Relaxed structures from a DFT study of these cases:
- tricarbonyl(trimethylenemethane)ruthenium adsorbed on a full inhibitor layer of (dimethylamino)trimethylsilane (bound by SiMe3(NMe2) → SiC5H14N* + ½ H2; 2.0 per nm²) on bare W(110)
- the reaction Ru(tmm)(CO)3 → C7H5O3Ru* + H* (by C-H scission; Ru(tmm)(CO)3 = tricarbonyl(trimethylenemethane)ruthenium) at a full inhibitor layer of (dimethylamino)trimethylsilane (bound by SiMe3(NMe2) → SiC5H14N* + ½ H2; 2.0 per nm²) on bare W(110)
- the reaction Ru(tmm)(CO)3 → Ru(tmm)(CO)2* + CO* (Ru(tmm)(CO)3 = tricarbonyl(trimethylenemethane)ruthenium) at a full inhibitor layer of (dimethylamino)trimethylsilane (bound by SiMe3(NMe2) → SiC5H14N* + ½ H2; 2.0 per nm²) on bare W(110)
- the reaction Ru(tmm)(CO)3 → Ru(tmm)(CO)3* (between the inhibitors; Ru(tmm)(CO)3 = tricarbonyl(trimethylenemethane)ruthenium) at a full inhibitor layer of (dimethylamino)trimethylsilane (bound by SiMe3(NMe2) → SiC5H14N* + ½ H2; 2.0 per nm²) on bare W(110)
- tricarbonyl(trimethylenemethane)ruthenium adsorbed on a full inhibitor layer of (dimethylamino)trimethylsilane (bound by SiMe3(NMe2) → SiC5H14N* + ½ H2; 2.0 per nm²), less one molecule per cell, on bare W(110)
- the reaction Ru(tmm)(CO)3 → C7H5O3Ru* + H* (by C-H scission; Ru(tmm)(CO)3 = tricarbonyl(trimethylenemethane)ruthenium) at a full inhibitor layer of (dimethylamino)trimethylsilane (bound by SiMe3(NMe2) → SiC5H14N* + ½ H2; 2.0 per nm²), less one molecule per cell, on bare W(110)

They can include metastable forms and reference structures, such as a clean host or a free molecule. Learned potentials proposed many of the starting structures, and made any amorphous part.

A slab (C22H48N3O3RuSi3W84), relaxed in r2SCAN+rVV10 with the first 42 atoms held:
164
Lattice="12.9382 0 0 -5.9863 11.47 0 0 0 30" pbc="T T F"
W 3.862 0.273 6
W 11.586 0.819 6
W 6.373 1.365 6
W 1.159 1.912 6
W 8.883 2.458 6
W 3.669 3.004 6
W -1.545 3.55 6
W 6.179 4.096 6
W 0.965 4.643 6
W 8.69 5.189 6
W 3.476 5.735 6
W -1.738 6.281 6
W 5.986 6.827 6
W 0.772 7.374 6
W 8.497 7.92 6
W 3.283 8.466 6
W -1.931 9.012 6
W 5.793 9.558 6
W 0.579 10.104 6
W -4.635 10.651 6
W 3.09 11.197 6
W 0 0 8.235
W 7.724 0.546 8.235
W 2.51 1.092 8.235
W 10.235 1.639 8.235
W 5.021 2.185 8.235
W -0.193 2.731 8.235
W 7.531 3.277 8.235
W 2.317 3.823 8.235
W 10.042 4.37 8.235
W 4.828 4.916 8.235
W -0.386 5.462 8.235
W 7.338 6.008 8.235
W 2.124 6.554 8.235
W -3.09 7.101 8.235
W 4.635 7.647 8.235
W -0.579 8.193 8.235
W 7.145 8.739 8.235
W 1.931 9.285 8.235
W -3.283 9.832 8.235
W 4.441 10.378 8.235
W -0.772 10.924 8.235
W 5.805 9.549 10.441
W 3.87 0.269 10.471
W 11.588 0.827 10.472
W 6.37 1.378 10.465
W 1.166 1.918 10.478
W 8.884 2.461 10.49
W 3.667 2.987 10.473
W -1.544 3.549 10.464
W 6.183 4.111 10.474
W 0.955 4.636 10.475
W 8.683 5.183 10.488
W 3.47 5.722 10.462
W -1.746 6.264 10.483
W 5.978 6.83 10.467
W 0.776 7.387 10.478
W 8.489 7.906 10.474
W 3.279 8.473 10.478
W -1.932 9.013 10.466
W 0.585 10.11 10.488
W -4.623 10.669 10.473
W 3.074 11.188 10.474
W 0.031 0.028 12.611
W 10.281 1.655 12.617
W 5.066 2.172 12.606
W 2.286 3.86 12.646
W 4.781 4.916 12.609
W -0.416 5.481 12.623
W 2.113 6.567 12.618
W -3.12 7.09 12.632
W 4.591 7.67 12.591
W -0.589 8.19 12.626
W 7.132 8.772 12.599
W -3.271 9.812 12.612
W 4.442 10.361 12.61
W -0.731 10.906 12.614
W 7.774 0.51 12.674
W 2.531 1.069 12.739
W -0.172 2.711 12.701
W 7.556 3.259 12.667
W 9.989 4.381 12.733
W 7.291 6.059 12.723
W 1.894 9.226 12.819
C 9.418 0.278 14.313
H 4.252 10.921 14.494
C 0.836 3.455 14.596
H 7.897 3.302 14.724
C 8.914 3.825 14.669
H 1.867 3.96 14.658
H 9.97 1.142 14.775
H 4.696 1.63 14.978
H 5.005 5.722 15.035
N 2.632 1.18 15.112
H 0.238 4.235 15.092
N 7.088 6.087 15.102
H -3.087 7.441 15.108
H 12.532 0.024 15.232
H 9.535 3.104 15.216
N 2.026 9.294 15.21
H 5.994 4.276 15.35
H 5.998 7.881 15.279
H 7.752 8.102 15.251
H 3.672 3.024 15.358
H 2.903 7.382 15.39
H 4.06 8.719 15.354
H -4.047 10.662 15.377
H -2.289 10.84 15.363
C 3.813 1.961 15.548
H -0.088 9.387 15.473
H 5.935 0.172 15.571
C 5.896 5.34 15.566
C 6.947 7.464 15.625
H 0.617 7.774 15.596
Si 1.127 1.999 15.726
Si 8.607 5.317 15.728
C 3.09 8.403 15.739
Si 2.354 11.028 15.67
C -3.222 11.297 15.706
C 0.769 8.828 15.849
H -2.036 6.267 15.864
C -3.05 6.667 15.891
C -0.218 0.743 16.039
C 6.778 0.41 16.214
H 11.787 1.286 16.209
H 6.921 1.493 16.166
H 4.026 1.795 16.612
H 5.732 5.487 16.641
H 6.955 7.473 16.726
H -3.204 7.189 16.842
H 3.102 8.413 16.834
H -3.207 11.349 16.805
H 0.833 8.933 16.942
H 0.013 0.18 16.95
O -1.453 4.018 17.096
H 4.418 10.612 17.066
H 6.539 0.133 17.247
C 3.421 11.025 17.223
H 9.528 0.594 17.548
C 1.578 2.587 17.467
H 2.225 3.466 17.469
H 7.518 3.928 17.521
C 8.222 4.763 17.495
C -1.057 4.776 17.859
H 2.085 1.797 18.03
H 0.674 2.834 18.024
H 9.137 4.432 17.989
H 2.947 10.483 18.047
H 7.805 5.574 18.1
O 2.463 6.149 18.191
O -1.496 8.625 18.344
C 1.38 6.082 18.554
C -1.078 7.597 18.626
Ru -0.398 5.916 19.241
H -0.491 3.344 20.476
H 10.332 4.611 20.499
C 0.033 4.266 20.692
C -2.036 5.505 20.717
H 1.083 4.169 20.939
H -2.612 6.382 20.986
C -0.705 5.37 21.224
C 0.029 6.592 21.335
H 1.077 6.548 21.606
H -0.499 7.493 21.621

A slab (C22H48N3O3RuSi3W84), relaxed in r2SCAN+rVV10 with the first 42 atoms held:
164
Lattice="12.9382 0 0 -5.9863 11.47 0 0 0 30" pbc="T T F"
W 3.862 0.273 6
W 11.586 0.819 6
W 6.373 1.365 6
W 1.159 1.912 6
W 8.883 2.458 6
W 3.669 3.004 6
W -1.545 3.55 6
W 6.179 4.096 6
W 0.965 4.643 6
W 8.69 5.189 6
W 3.476 5.735 6
W -1.738 6.281 6
W 5.986 6.827 6
W 0.772 7.374 6
W 8.497 7.92 6
W 3.283 8.466 6
W -1.931 9.012 6
W 5.793 9.558 6
W 0.579 10.104 6
W -4.635 10.651 6
W 3.09 11.197 6
W 0 0 8.235
W 7.724 0.546 8.235
W 2.51 1.092 8.235
W 10.235 1.639 8.235
W 5.021 2.185 8.235
W -0.193 2.731 8.235
W 7.531 3.277 8.235
W 2.317 3.823 8.235
W 10.042 4.37 8.235
W 4.828 4.916 8.235
W -0.386 5.462 8.235
W 7.338 6.008 8.235
W 2.124 6.554 8.235
W -3.09 7.101 8.235
W 4.635 7.647 8.235
W -0.579 8.193 8.235
W 7.145 8.739 8.235
W 1.931 9.285 8.235
W -3.283 9.832 8.235
W 4.441 10.378 8.235
W -0.772 10.924 8.235
W 5.805 9.547 10.442
W 3.868 0.269 10.475
W 11.585 0.824 10.468
W 6.368 1.378 10.465
W 1.167 1.918 10.477
W 8.882 2.459 10.487
W 3.668 2.986 10.47
W -1.543 3.552 10.465
W 6.184 4.115 10.473
W 0.956 4.64 10.473
W 8.684 5.183 10.49
W 3.473 5.725 10.461
W -1.743 6.264 10.482
W 5.981 6.83 10.469
W 0.775 7.385 10.479
W 8.49 7.906 10.476
W 3.282 8.472 10.476
W -1.932 9.015 10.467
W 0.583 10.11 10.487
W -4.622 10.669 10.477
W 3.072 11.186 10.471
W 0.027 0.03 12.608
W 10.273 1.65 12.612
W 5.059 2.177 12.604
W 2.292 3.866 12.63
W 4.79 4.922 12.606
W -0.407 5.469 12.642
W 2.125 6.579 12.617
W -3.109 7.085 12.623
W 4.599 7.67 12.601
W -0.592 8.184 12.624
W 7.134 8.768 12.602
W -3.273 9.817 12.617
W 4.438 10.355 12.612
W -0.745 10.916 12.618
W 7.764 0.509 12.671
W -0.183 2.708 12.678
W 7.551 3.259 12.662
W 9.987 4.38 12.73
W 7.307 6.06 12.744
W 2.515 1.084 12.761
W 1.887 9.234 12.806
C 9.415 0.265 14.305
C 0.761 3.591 14.522
H 4.242 10.898 14.49
C 8.919 3.76 14.644
H 1.812 4.059 14.61
H 7.882 3.271 14.698
H 9.975 1.122 14.765
H 0.19 4.395 15.023
N 2.532 1.292 15.141
H 4.607 1.687 15.087
H 5.085 5.874 15.136
N 7.188 6.089 15.149
H 9.512 3.006 15.179
N 1.923 9.319 15.189
H 12.414 0.154 15.251
H -2.7 7.163 15.29
H 6.245 7.972 15.315
H 8.014 8.037 15.335
H 3.613 3.117 15.373
H 5.972 4.356 15.374
H 2.6 7.33 15.395
H 0.336 7.954 15.45
H 3.887 8.545 15.421
H -0.174 9.642 15.378
H -4.177 10.786 15.432
H -2.42 10.953 15.49
H 5.999 0.387 15.598
C 3.713 2.058 15.608
C 5.956 5.417 15.63
Si 1.014 2.142 15.687
C 7.149 7.471 15.682
Si 2.358 11.026 15.671
Si 8.657 5.214 15.763
C 2.872 8.327 15.757
C 0.596 8.972 15.757
C -3.364 11.424 15.78
C -0.338 0.899 16.032
C -2.881 6.413 16.068
H 11.668 1.453 16.176
H -1.952 5.841 16.162
C 6.853 0.502 16.259
H 7.1 1.567 16.284
H 3.866 1.925 16.687
H 5.843 5.533 16.716
H 7.127 7.468 16.783
H 2.592 0.04 16.874
H 2.831 8.332 16.854
H 0.626 9.019 16.855
H -0.116 0.375 16.967
H -3.062 6.935 17.014
H 4.425 10.451 17.005
O 0.783 5.947 17.147
C 3.46 10.925 17.195
H 6.578 0.187 17.272
C 1.368 2.823 17.412
H 2.091 3.64 17.421
H 9.643 0.475 17.539
H 7.493 3.773 17.475
C 8.26 4.55 17.485
H 0.433 3.21 17.829
H 9.171 4.104 17.898
C 0.316 6.474 18.048
H 2.972 10.397 18.019
H 1.722 2.04 18.09
O -2.067 9.438 18.069
H 7.947 5.329 18.186
C -1.449 8.647 18.619
H 2.298 8.349 19.484
Ru -0.389 7.379 19.579
H 1.174 9.759 19.842
C 1.384 8.701 19.946
C -1.798 6.143 19.957
O -2.623 5.398 20.226
H 1.986 6.195 20.637
C 1.081 6.593 21.079
C 0.887 8.009 21.096
H -0.647 9.493 21.484
C -0.397 8.442 21.553
H 0.63 5.995 21.861
H -0.882 7.888 22.348

A slab (C22H48N3O3RuSi3W84), relaxed in r2SCAN+rVV10 with the first 42 atoms held:
164
Lattice="12.9382 0 0 -5.9863 11.47 0 0 0 30" pbc="T T F"
W 3.862 0.273 6
W 11.586 0.819 6
W 6.373 1.365 6
W 1.159 1.912 6
W 8.883 2.458 6
W 3.669 3.004 6
W -1.545 3.55 6
W 6.179 4.096 6
W 0.965 4.643 6
W 8.69 5.189 6
W 3.476 5.735 6
W -1.738 6.281 6
W 5.986 6.827 6
W 0.772 7.374 6
W 8.497 7.92 6
W 3.283 8.466 6
W -1.931 9.012 6
W 5.793 9.558 6
W 0.579 10.104 6
W -4.635 10.651 6
W 3.09 11.197 6
W 0 0 8.235
W 7.724 0.546 8.235
W 2.51 1.092 8.235
W 10.235 1.639 8.235
W 5.021 2.185 8.235
W -0.193 2.731 8.235
W 7.531 3.277 8.235
W 2.317 3.823 8.235
W 10.042 4.37 8.235
W 4.828 4.916 8.235
W -0.386 5.462 8.235
W 7.338 6.008 8.235
W 2.124 6.554 8.235
W -3.09 7.101 8.235
W 4.635 7.647 8.235
W -0.579 8.193 8.235
W 7.145 8.739 8.235
W 1.931 9.285 8.235
W -3.283 9.832 8.235
W 4.441 10.378 8.235
W -0.772 10.924 8.235
W -1.543 3.55 10.449
W 6.209 4.094 10.439
W 3.486 5.709 10.434
W -1.958 9.035 10.43
W 3.869 0.271 10.458
W 11.596 0.839 10.487
W 6.375 1.371 10.489
W 1.167 1.914 10.472
W 8.885 2.45 10.5
W 3.675 2.978 10.484
W 0.961 4.635 10.519
W 8.683 5.191 10.483
W -1.744 6.271 10.495
W 5.979 6.823 10.472
W 0.767 7.372 10.483
W 8.48 7.913 10.463
W 3.273 8.435 10.489
W 5.789 9.559 10.458
W 0.577 10.112 10.484
W -4.629 10.683 10.475
W 3.079 11.181 10.491
W 10.269 1.65 12.598
W 5.058 2.223 12.589
W 2.289 3.731 12.645
W 4.842 4.905 12.588
W -0.47 5.423 12.645
W -3.184 7.089 12.626
W 4.649 7.71 12.634
W -0.683 8.221 12.606
W 7.137 8.753 12.598
W -3.261 9.835 12.579
W 4.405 10.363 12.649
W -0.756 10.89 12.644
W -5.953 11.464 12.608
W 7.564 3.3 12.671
W 10.001 4.393 12.718
W 7.3 6.055 12.707
W 1.804 9.225 12.715
W 7.813 0.602 12.824
W 2.542 1.083 12.763
W -0.198 2.716 12.839
W 2.299 6.419 12.799
C 1.017 7.605 14.008
O -0.216 6.944 14.176
C 1.116 10.447 14.193
O 6.337 0.027 14.432
C 4.074 6.243 14.351
C 9.464 0.466 14.516
H 4.706 5.261 14.48
C 8.986 3.88 14.64
C 2.003 5.008 14.623
H 4.029 10.921 14.584
H 10.307 1.205 14.655
H 7.893 3.57 14.738
H 2.523 4.005 14.662
H -2.737 7.567 14.727
H 4.69 7.069 14.776
H 7.18 10.602 14.854
C -0.092 2.599 15.047
N 2.648 0.957 15.136
H 1.056 4.95 15.145
C 2.835 6.082 15.099
H -3.589 10.299 15.066
H 4.654 1.644 15.182
H 9.504 3.08 15.175
H 7.911 8.138 15.315
H -1.921 10.866 15.312
H -1.089 2.318 15.415
N 7.312 6.116 15.45
Ru 1.789 8.823 15.375
H 0.064 3.588 15.486
C -2.767 6.837 15.57
C -2.964 11.051 15.564
C 3.712 1.814 15.718
H 3.465 2.87 15.653
Si 8.957 5.434 15.67
H -1.749 6.467 15.677
H 6.217 7.898 15.736
Si 0.991 1.337 15.839
H 6.239 4.322 15.845
C 7.041 11.178 15.791
C 7.227 7.516 15.896
H 5.977 11.37 15.876
H 4.82 9.59 16.01
H 6.99 1.941 16.162
C 2.489 6.922 16.249
Si 8.892 0.398 16.343
C 6.364 5.322 16.264
H 5.389 5.804 16.295
C 0.257 8.908 16.307
H -2.967 7.486 16.431
H 7.336 10.499 16.597
H -3.077 10.926 16.651
H 6.414 0.396 16.759
C 7.235 1.108 16.826
H 3.877 1.558 16.771
H 3.377 7.131 16.848
H 1.728 6.449 16.868
O -0.765 9.002 16.859
N 2.987 10.146 16.907
H 7.466 7.622 16.967
C 4.364 9.634 16.999
H 10.104 2.405 17.157
H 11.149 1.009 17.346
H 6.706 5.237 17.302
C 10.116 1.345 17.414
H 4.349 8.624 17.41
C 9.187 4.927 17.477
C 1.305 1.796 17.639
H 10.244 4.692 17.638
H 1.785 2.774 17.73
H 4.986 10.248 17.661
H 7.301 1.487 17.849
H 8.606 4.05 17.77
H 0.339 1.868 18.148
H 1.912 1.068 18.185
H 8.941 5.745 18.161
C 2.373 9.994 18.244
H 1.354 10.373 18.246
H 9.81 1.273 18.463
H 2.344 8.934 18.503
H 2.954 10.523 19.012

A slab (C22H48N3O3RuSi3W84), relaxed in r2SCAN+rVV10 with the first 42 atoms held:
164
Lattice="12.9382 0 0 -5.9863 11.47 0 0 0 30" pbc="T T F"
W 3.862 0.273 6
W 11.586 0.819 6
W 6.373 1.365 6
W 1.159 1.912 6
W 8.883 2.458 6
W 3.669 3.004 6
W -1.545 3.55 6
W 6.179 4.096 6
W 0.965 4.643 6
W 8.69 5.189 6
W 3.476 5.735 6
W -1.738 6.281 6
W 5.986 6.827 6
W 0.772 7.374 6
W 8.497 7.92 6
W 3.283 8.466 6
W -1.931 9.012 6
W 5.793 9.558 6
W 0.579 10.104 6
W -4.635 10.651 6
W 3.09 11.197 6
W 0 0 8.235
W 7.724 0.546 8.235
W 2.51 1.092 8.235
W 10.235 1.639 8.235
W 5.021 2.185 8.235
W -0.193 2.731 8.235
W 7.531 3.277 8.235
W 2.317 3.823 8.235
W 10.042 4.37 8.235
W 4.828 4.916 8.235
W -0.386 5.462 8.235
W 7.338 6.008 8.235
W 2.124 6.554 8.235
W -3.09 7.101 8.235
W 4.635 7.647 8.235
W -0.579 8.193 8.235
W 7.145 8.739 8.235
W 1.931 9.285 8.235
W -3.283 9.832 8.235
W 4.441 10.378 8.235
W -0.772 10.924 8.235
W -1.534 3.564 10.449
W 5.799 9.543 10.439
W 3.869 0.271 10.475
W 11.596 0.815 10.463
W 6.37 1.386 10.463
W 1.173 1.91 10.477
W 8.89 2.462 10.477
W 3.65 2.984 10.506
W 6.181 4.11 10.477
W 0.974 4.646 10.5
W 8.683 5.181 10.481
W 3.472 5.727 10.471
W -1.756 6.266 10.463
W 5.972 6.821 10.464
W 0.768 7.377 10.501
W 8.484 7.897 10.472
W 3.269 8.459 10.491
W -1.941 9.009 10.458
W 0.589 10.111 10.486
W -4.62 10.663 10.484
W 3.076 11.195 10.468
W 10.303 1.65 12.59
W 5.084 2.188 12.615
W -0.192 2.665 12.635
W 4.788 4.928 12.621
W -3.117 7.053 12.628
W 4.578 7.666 12.608
W -0.627 8.22 12.595
W 7.119 8.741 12.588
W -3.289 9.788 12.594
W 4.423 10.344 12.604
W -0.736 10.944 12.58
W 6.955 11.419 12.613
W 7.785 0.538 12.669
W 7.57 3.262 12.671
W 2.34 3.814 12.703
W 10.01 4.364 12.716
W -0.427 5.418 12.674
W 7.278 6.034 12.725
W 2.53 1.055 12.839
W 2.109 6.532 12.773
W 1.876 9.275 12.815
H 0.992 7.943 13.717
C 9.515 0.352 14.278
C 1.418 2.494 14.392
C 1.002 5.674 14.406
H -0.158 5.987 14.44
H 4.283 10.931 14.463
H 0.334 2.847 14.579
H 10.163 1.196 14.666
H 7.937 3.412 14.737
C 8.984 3.855 14.652
H -2.887 7.542 14.698
H 1.997 3.36 14.805
H 6.621 10.973 14.914
H -4.026 9.832 15.021
H 4.96 0.409 15.134
N 7.158 6.083 15.096
H 7.668 8.142 15.139
H -2.24 9.807 15.092
N 2.872 0.254 15.155
H 9.565 3.12 15.223
H 5.105 5.593 15.167
H 5.94 7.787 15.329
N 1.993 9.634 15.286
H 3.94 8.81 15.381
H 6.183 4.216 15.455
H 2.626 7.638 15.521
H -0.062 10.048 15.508
C -3.142 10.295 15.481
H 6.627 1.457 15.552
H 4.14 1.908 15.556
Si 8.762 5.424 15.627
C -2.967 6.848 15.57
C 6.947 7.458 15.598
C 4.115 0.822 15.692
Si 1.467 1.174 15.712
C 1.115 5.118 15.735
C 6.043 5.277 15.651
H 0.374 8.342 15.732
C -0.063 0.125 15.787
H -1.955 6.502 15.78
C 2.956 8.632 15.819
Si 2.537 11.296 15.762
H -0.986 4.587 15.935
C 0.683 9.372 15.924
H 12.02 0.77 16.003
H 3.163 5.653 16.21
C 7.239 1.04 16.349
C -0.015 4.505 16.422
H -3.245 7.525 16.386
C 2.31 5.074 16.547
H -3.178 10.117 16.566
H 6.993 10.899 16.627
H 5.944 5.445 16.731
H 7.052 7.505 16.692
H 4.232 0.583 16.757
H 7.809 1.86 16.798
H 0.147 3.528 16.864
H 3.021 8.683 16.905
H 2.578 4.129 17.005
H 0.737 9.499 17.014
H 6.611 0.616 17.135
H 4.547 10.524 17.088
C 3.667 11.144 17.253
H 9.993 0.675 17.538
C 1.782 1.612 17.509
C 8.692 5 17.455
H 2.605 2.3 17.692
H 8.014 4.172 17.676
Ru 0.738 6.055 17.742
H 9.696 4.699 17.773
H 2.026 0.672 18.019
H 0.896 2.01 18.007
H 8.409 5.851 18.081
C -0.833 7.073 18.108
H 3.128 10.733 18.112
O -1.73 7.733 18.417
C 1.834 7.365 18.59
C 0.717 4.866 19.2
O 2.489 8.086 19.208
O 0.64 4.147 20.095

A slab (C22H48N3O3RuSi3W84), relaxed in r2SCAN+rVV10 with the first 42 atoms held:
164
Lattice="12.9382 0 0 -5.9863 11.47 0 0 0 30" pbc="T T F"
W 3.862 0.273 6
W 11.586 0.819 6
W 6.373 1.365 6
W 1.159 1.912 6
W 8.883 2.458 6
W 3.669 3.004 6
W -1.545 3.55 6
W 6.179 4.096 6
W 0.965 4.643 6
W 8.69 5.189 6
W 3.476 5.735 6
W -1.738 6.281 6
W 5.986 6.827 6
W 0.772 7.374 6
W 8.497 7.92 6
W 3.283 8.466 6
W -1.931 9.012 6
W 5.793 9.558 6
W 0.579 10.104 6
W -4.635 10.651 6
W 3.09 11.197 6
W 0 0 8.235
W 7.724 0.546 8.235
W 2.51 1.092 8.235
W 10.235 1.639 8.235
W 5.021 2.185 8.235
W -0.193 2.731 8.235
W 7.531 3.277 8.235
W 2.317 3.823 8.235
W 10.042 4.37 8.235
W 4.828 4.916 8.235
W -0.386 5.462 8.235
W 7.338 6.008 8.235
W 2.124 6.554 8.235
W -3.09 7.101 8.235
W 4.635 7.647 8.235
W -0.579 8.193 8.235
W 7.145 8.739 8.235
W 1.931 9.285 8.235
W -3.283 9.832 8.235
W 4.441 10.378 8.235
W -0.772 10.924 8.235
W 5.799 9.54 10.439
W 3.867 0.27 10.482
W 11.594 0.817 10.464
W 6.369 1.384 10.46
W 1.171 1.909 10.473
W 8.89 2.462 10.478
W 3.653 2.981 10.496
W -1.535 3.566 10.453
W 6.184 4.109 10.474
W 0.974 4.652 10.494
W 8.684 5.181 10.481
W 3.478 5.729 10.459
W -1.759 6.264 10.47
W 5.973 6.822 10.465
W 0.772 7.376 10.501
W 8.483 7.897 10.474
W 3.267 8.454 10.493
W -1.938 9.009 10.465
W 0.587 10.109 10.487
W -4.623 10.664 10.483
W 3.076 11.191 10.468
W 10.303 1.655 12.593
W 5.082 2.185 12.612
W -0.186 2.677 12.638
W 4.787 4.929 12.617
W -3.147 7.041 12.637
W 4.566 7.661 12.607
W -0.601 8.219 12.605
W 7.112 8.744 12.595
W -3.324 9.795 12.6
W 4.426 10.345 12.606
W -0.729 10.961 12.598
W 6.954 11.431 12.604
W 7.781 0.529 12.666
W 7.568 3.258 12.671
W 2.366 3.816 12.65
W 10.002 4.361 12.722
W -0.445 5.445 12.68
W 7.267 6.031 12.726
W 2.065 6.548 12.779
W 1.88 9.263 12.82
W 2.516 1.069 12.851
H -1.566 9.606 13.629
C 9.505 0.334 14.268
C 1.442 2.603 14.388
C 0.884 5.907 14.44
H -0.274 6.217 14.408
H 4.293 10.928 14.461
H 0.357 2.967 14.559
H 10.131 1.188 14.669
H 7.934 3.396 14.743
C 8.971 3.862 14.662
H -3.027 7.579 14.697
H 2.014 3.497 14.763
N 7.114 6.068 15.095
H 7.591 8.137 15.133
H -4.139 9.89 15.142
H 6.605 11.155 15.079
N 2.817 0.293 15.218
H 4.911 0.327 15.157
H 9.565 3.139 15.235
H 5.062 5.557 15.156
N 1.957 9.582 15.228
H 5.872 7.754 15.333
H 6.156 4.191 15.443
H 3.892 8.742 15.388
H 6.605 1.404 15.548
H 4.185 1.882 15.539
H 2.561 7.584 15.474
H -2.389 9.813 15.467
H -0.083 10.064 15.458
C 6.004 5.25 15.641
Si 8.722 5.427 15.639
C -3.046 6.881 15.571
C 6.885 7.441 15.596
H 0.286 8.332 15.596
C 4.1 0.805 15.714
C 0.966 5.296 15.746
C -3.305 10.368 15.67
Si 2.515 11.241 15.734
Si 1.483 1.328 15.756
H -2.017 6.585 15.772
C 2.894 8.569 15.792
C 0.63 9.34 15.843
C -0.094 0.358 15.912
H -1.132 4.727 15.882
H 12.008 1.052 16.035
C 7.222 0.981 16.337
H 3.014 5.79 16.298
C -0.171 4.643 16.386
H -3.342 7.551 16.386
C 2.141 5.212 16.583
H 5.898 5.415 16.721
H 6.997 7.491 16.689
H 4.224 0.597 16.785
H 7.8 1.798 16.784
H -0.006 3.647 16.785
H -3.49 10.31 16.752
H 6.911 11.213 16.817
H 2.921 8.616 16.881
H 0.682 9.416 16.936
H 2.381 4.248 17.012
H 4.531 10.447 17.027
H 6.599 0.558 17.128
C 3.648 11.057 17.216
H 9.973 0.583 17.517
C 1.887 1.838 17.515
C 8.642 5.002 17.465
H 2.804 2.413 17.634
H 7.972 4.167 17.678
H 9.647 4.711 17.791
Ru 0.541 6.152 17.772
H 1.08 2.391 17.996
H 2.01 0.913 18.09
H 8.346 5.849 18.089
H 3.119 10.625 18.071
C -1.051 7.13 18.159
O -1.968 7.752 18.487
C 1.609 7.48 18.626
C 0.519 4.934 19.207
O 2.25 8.231 19.224
O 0.438 4.201 20.092

A slab (C15H42N3Si3W84), relaxed in r2SCAN+rVV10 with the first 42 atoms held:
147
Lattice="12.9382 0 0 -5.9863 11.47 0 0 0 25" pbc="T T F"
W 3.862 0.273 6
W 11.586 0.819 6
W 6.373 1.365 6
W 1.159 1.912 6
W 8.883 2.458 6
W 3.669 3.004 6
W -1.545 3.55 6
W 6.179 4.096 6
W 0.965 4.643 6
W 8.69 5.189 6
W 3.476 5.735 6
W -1.738 6.281 6
W 5.986 6.827 6
W 0.772 7.374 6
W 8.497 7.92 6
W 3.283 8.466 6
W -1.931 9.012 6
W 5.793 9.558 6
W 0.579 10.104 6
W -4.635 10.651 6
W 3.09 11.197 6
W 0 0 8.235
W 7.724 0.546 8.235
W 2.51 1.092 8.235
W 10.235 1.639 8.235
W 5.021 2.185 8.235
W -0.193 2.731 8.235
W 7.531 3.277 8.235
W 2.317 3.823 8.235
W 10.042 4.37 8.235
W 4.828 4.916 8.235
W -0.386 5.462 8.235
W 7.338 6.008 8.235
W 2.124 6.554 8.235
W -3.09 7.101 8.235
W 4.635 7.647 8.235
W -0.579 8.193 8.235
W 7.145 8.739 8.235
W 1.931 9.285 8.235
W -3.283 9.832 8.235
W 4.441 10.378 8.235
W -0.772 10.924 8.235
W 5.804 9.544 10.442
W 3.868 0.273 10.476
W 11.589 0.823 10.471
W 6.371 1.379 10.465
W 1.169 1.923 10.484
W 8.884 2.46 10.487
W 3.666 2.989 10.483
W -1.546 3.548 10.462
W 6.182 4.11 10.477
W 0.962 4.64 10.474
W 8.682 5.181 10.489
W 3.47 5.717 10.469
W -1.747 6.266 10.474
W 5.978 6.824 10.471
W 0.778 7.389 10.472
W 8.486 7.903 10.473
W 3.282 8.469 10.478
W -1.934 9.018 10.461
W 0.587 10.112 10.487
W -4.626 10.669 10.471
W 3.077 11.186 10.474
W 0.024 0.018 12.605
W 10.282 1.646 12.615
W 5.066 2.177 12.612
W 4.783 4.903 12.614
W -0.431 5.499 12.592
W 2.104 6.556 12.61
W -3.117 7.087 12.621
W 4.589 7.657 12.604
W -0.596 8.197 12.615
W 7.128 8.766 12.598
W -3.273 9.809 12.606
W 4.44 10.342 12.616
W -0.731 10.916 12.605
W 7.779 0.509 12.678
W -0.206 2.719 12.668
W 7.558 3.257 12.667
W 2.276 3.824 12.707
W 9.985 4.385 12.728
W 7.302 6.058 12.743
W 2.527 1.051 12.759
W 1.881 9.24 12.811
C 9.478 0.25 14.304
H 4.348 10.91 14.466
C 1.013 3.414 14.601
H -0.131 3.483 14.597
H 7.891 3.301 14.717
C 8.927 3.784 14.653
H 10.04 1.12 14.752
H 1.222 4.411 15.022
H 4.743 0.788 15.112
H 5.087 5.84 15.148
N 7.186 6.098 15.144
N 2.652 0.958 15.158
H 9.524 3.032 15.186
H -2.737 7.232 15.21
N 1.839 9.371 15.215
H 4.157 2.45 15.301
H 6.2 7.959 15.311
H 7.968 8.065 15.304
H -2.714 10.41 15.255
H 6.006 4.344 15.394
H 2.189 7.302 15.42
H 0.044 8.266 15.397
H -0.179 10.024 15.381
H -4.466 10.646 15.4
H 12.452 0.407 15.483
H 3.652 8.294 15.47
C 3.987 1.411 15.601
C 5.972 5.406 15.639
H 6.647 1.194 15.669
C 7.12 7.482 15.668
C 0.46 9.219 15.745
Si 2.51 10.999 15.72
C -3.497 11.052 15.684
Si 1.376 2.071 15.813
Si 8.677 5.258 15.753
C 2.613 8.241 15.793
C -2.877 6.489 16.005
H -1.929 5.946 16.077
C -0.13 1.065 16.281
C 7.248 0.712 16.438
H 11.996 1.765 16.504
H 4.101 1.322 16.689
H 5.863 5.532 16.724
H 7.114 7.486 16.769
H 0.464 9.218 16.845
H 4.57 10.054 16.82
H -3.391 11.038 16.78
H 7.832 1.491 16.942
H -3.038 7.027 16.945
H 2.56 8.246 16.889
C 3.726 10.68 17.117
H 6.596 0.254 17.185
H 0.048 0.462 17.177
H 2.834 3.533 17.236
H 10.118 0.174 17.439
C 2.009 2.837 17.408
H 7.549 3.856 17.52
C 8.314 4.635 17.497
H 1.189 3.405 17.857
H 9.234 4.205 17.906
H 3.249 10.22 17.987
H 2.334 2.097 18.144
H 8.006 5.435 18.177
